Relaxed crystal structures

CuZn2(AsO4)2 (P-1), relaxed in r2SCAN:
{"group": "P-1", "cell": {"a": 5.072, "b": 5.303, "c": 6.691, "alpha": 69.67, "beta": 86.9, "gamma": 67.95}, "sites": [["Cu", "1a", 0, 0, 0], ["Zn", "2i", 0.2708, 0.2364, 0.3131], ["As", "2i", 0.3638, 0.3602, 0.7751], ["O", "2i", 0.1318, 0.6984, 0.6518], ["O", "2i", 0.2327, 0.2074, 0.0068], ["O", "2i", 0.3166, 0.6284, 0.1664], ["O", "2i", 0.4094, 0.1541, 0.6217]]}

HgZrAs2O6 (R-3), relaxed in r2SCAN:
{"group": "R-3", "cell": {"a": 5.454, "c": 25.571}, "sites": [["Zr", "3a", 0, 0, 0], ["Hg", "3b", 0, 0, 0.5], ["As", "6c", 0, 0, 0.4013], ["O", "18f", 0.2617, 0.3441, 0.0472]]}

ZrAs2O6 (R-3), relaxed in r2SCAN:
{"group": "R-3", "cell": {"a": 5.459, "c": 17.451}, "sites": [["Zr", "3a", 0, 0, 0], ["As", "6c", 0, 0, 0.43], ["O", "18f", 0.2627, 0.3444, 0.0687]]}

BAsO3 (R3), relaxed in r2SCAN:
{"group": "R3", "cell": {"a": 14.991, "c": 4.481}, "sites": [["As", "9b", 0.211, 0.3016, 0.221], ["B", "9b", 0.0596, 0.1063, -0.0317], ["O", "9b", 0.2814, 0.2343, 0.2597], ["O", "9b", 0.1157, 0.2107, -0.0287], ["O", "9b", 0.1056, 0.0465, -0.0367]]}

Hg2TaAsO6 (P312), relaxed in r2SCAN:
{"group": "P312", "cell": {"a": 5.124, "c": 7.54}, "sites": [["Hg", "2g", 0, 0, 0.1701], ["As", "1d", "1/3", "2/3", 0.5], ["Ta", "1f", "2/3", "1/3", 0.5], ["O", "6l", 0.3682, 0.3894, 0.3618]]}

Si3As4O12 (R3), relaxed in r2SCAN:
{"group": "R3", "cell": {"a": 9.436, "c": 12.176}, "sites": [["Si", "9b", 0.314, 0.0926, 0.1857], ["As", "3a", 0, 0, 0.3243], ["As", "9b", 0.3618, 0.2393, -0.0534], ["O", "9b", 0.1461, -0.0297, 0.2517], ["O", "9b", 0.2667, 0.1083, 0.0601], ["O", "9b", 0.3298, 0.087, -0.1514], ["O", "9b", 0.1866, 0.2511, -0.0885]]}

W3As2O12 (P31m), relaxed in PBE:
{"group": "P31m", "cell": {"a": 8.897, "c": 3.991}, "sites": [["W", "3c", 0.2414, 0, 0.07], ["As", "2b", "1/3", "2/3", 0.2328], ["O", "3c", 0.2444, 0, 0.511], ["O", "3c", 0.832, 0, 0.0153], ["O", "6d", 0.4772, 0.179, 0.0029]]}

Mo3As2O12 (P31m), relaxed in PBE:
{"group": "P31m", "cell": {"a": 8.777, "c": 4.199}, "sites": [["Mo", "3c", 0.2416, 0, -0.075], ["As", "2b", "1/3", "2/3", 0.2276], ["O", "3c", 0.2421, 0, 0.5166], ["O", "3c", 0.8316, 0, -0.0021], ["O", "6d", 0.4778, 0.1784, 0.0018]]}

W3As2O12 (P31m), relaxed in r2SCAN:
{"group": "P31m", "cell": {"a": 8.742, "c": 3.951}, "sites": [["W", "3c", 0.2427, 0, -0.062], ["As", "2b", "1/3", "2/3", 0.2332], ["O", "3c", 0.2434, 0, 0.4937], ["O", "3c", 0.8296, 0, -0.0042], ["O", "6d", 0.4807, 0.1791, -0.005]]}

ZrAs2O7 (R-3), relaxed in PBE:
{"group": "R-3", "cell": {"a": 5.546, "c": 20.386}, "sites": [["Zr", "3a", 0, 0, 0], ["As", "6c", 0, 0, 0.415], ["O", "3b", 0, 0, 0.5], ["O", "18f", 0.2511, 0.3424, 0.0593]]}

ZrVO3(AsO4) (R3), relaxed in r2SCAN:
{"group": "R3", "cell": {"a": 5.51, "c": 20.807}, "sites": [["Zr", "3a", 0, 0, 0], ["As", "3a", 0, 0, 0.4126], ["O", "3a", 0, 0, 0.4942], ["V", "3a", 0, 0, 0.5798], ["O", "9b", 0.252, 0.3457, 0.0558], ["O", "9b", -0.2453, -0.3462, -0.0592]]}

HfVO3(AsO4) (R3), relaxed in r2SCAN:
{"group": "R3", "cell": {"a": 5.467, "c": 20.762}, "sites": [["Hf", "3a", 0, 0, 0], ["As", "3a", 0, 0, 0.4123], ["O", "3a", 0, 0, 0.4941], ["V", "3a", 0, 0, 0.5799], ["O", "9b", 0.2551, 0.3442, 0.0557], ["O", "9b", -0.2474, -0.3446, -0.059]]}
